Relaxed crystal structures

BiScSe3 (P63/mmc), relaxed in r2SCAN+rVV10:
{"group": "P6_3/mmc", "cell": {"a": 4.425, "c": 16.839}, "sites": [["Bi", "2a", 0, 0, 0], ["Sc", "2c", "1/3", "2/3", 0.25], ["Se", "2d", "1/3", "2/3", 0.75], ["Se", "4f", "1/3", "2/3", 0.0897]]}

BiScSe3 (R3m), relaxed in r2SCAN+rVV10:
{"group": "R3m", "cell": {"a": 3.987, "c": 28.801}, "sites": [["Se", "3a", 0, 0, 0], ["Bi", "3a", 0, 0, 0.4062], ["Se", "3a", 0, 0, 0.7951], ["Sc", "3a", 0, 0, 0.6088], ["Se", "3a", 0, 0, 0.2304]]}

BiScSe3 (Fddd), relaxed in r2SCAN+rVV10:
{"group": "Fddd", "origin": 2, "cell": {"a": 11.454, "b": 8.21, "c": 23.765}, "sites": [["Sc", "16g", 0.125, 0.125, 0.0424], ["Bi", "16g", 0.125, 0.125, 0.3676], ["Se", "16f", 0.125, 0.3538, 0.125], ["Se", "32h", 0.1151, 0.3826, 0.4636]]}

BiScSe3 (P21/m), relaxed in r2SCAN+rVV10:
{"group": "P2_1/m", "cell": {"a": 7.331, "b": 3.996, "c": 9.629, "beta": 90.15}, "sites": [["Sc", "2e", 0.089, 0.25, 0.1404], ["Bi", "2e", 0.2523, 0.75, 0.4815], ["Se", "2e", 0.9418, 0.75, 0.318], ["Se", "2e", 0.404, 0.25, 0.3137], ["Se", "2e", 0.2227, 0.75, -0.0044]]}

BiScSe3 (R-3), relaxed in r2SCAN+rVV10:
{"group": "R-3", "cell": {"a": 7.002, "c": 19.218}, "sites": [["Sc", "6c", 0, 0, 0.3435], ["Bi", "6c", 0, 0, 0.1451], ["Se", "18f", 0.6455, 0.0175, 0.0786]]}

BiScSe3 (Pnma), relaxed in r2SCAN+rVV10:
{"group": "Pnma", "cell": {"a": 13.11, "b": 3.94, "c": 10.28}, "sites": [["Sc", "4c", 0.5256, 0.25, 0.1554], ["Bi", "4c", 0.6543, 0.75, 0.4496], ["Se", "4c", 0.6169, 0.75, 0.0243], ["Se", "4c", 0.709, 0.25, 0.2769], ["Se", "4c", 0.4631, 0.75, 0.3358]]}

BiScSe3 (P21/m), relaxed in r2SCAN+rVV10:
{"group": "P2_1/m", "cell": {"a": 7.079, "b": 3.963, "c": 9.895, "beta": 104.88}, "sites": [["Sc", "2e", 0.1349, 0.25, 0.1801], ["Bi", "2e", 0.652, 0.75, 0.2033], ["Se", "2e", 0.7755, 0.25, -0.0086], ["Se", "2e", 0.5122, 0.25, 0.3473], ["Se", "2e", 0.0445, 0.75, 0.3357]]}

BiScSe3 (Fddd), relaxed in r2SCAN+rVV10:
{"group": "Fddd", "origin": 2, "cell": {"a": 7.784, "b": 11.213, "c": 24.867}, "sites": [["Bi", "16g", 0.125, 0.125, 0.044], ["Sc", "16g", 0.125, 0.125, 0.3747], ["Se", "16e", 0.3821, 0.125, 0.125], ["Se", "32h", 0.1232, 0.3667, 0.5501]]}

BiScSe3 (P21/m), relaxed in r2SCAN+rVV10:
{"group": "P2_1/m", "cell": {"a": 9.965, "b": 3.967, "c": 14.078, "beta": 89.89}, "sites": [["Bi", "2e", 0.0161, 0.25, 0.3722], ["Bi", "2e", 0.6196, 0.25, 0.7216], ["Sc", "2e", 0.6725, 0.25, 0.1894], ["Sc", "2e", 1.0011, 0.25, 0.8835], ["Se", "2e", 0.1566, 0.25, 0.1956], ["Se", "2e", 0.1665, 0.25, 0.7331], ["Se", "2e", 0.4729, 0.25, 0.8857], ["Se", "2e", 0.538, 0.25, 0.3575], ["Se", "2e", 0.8251, 0.25, 0.5444], ["Se", "2e", 0.8483, 0.25, 0.0405]]}
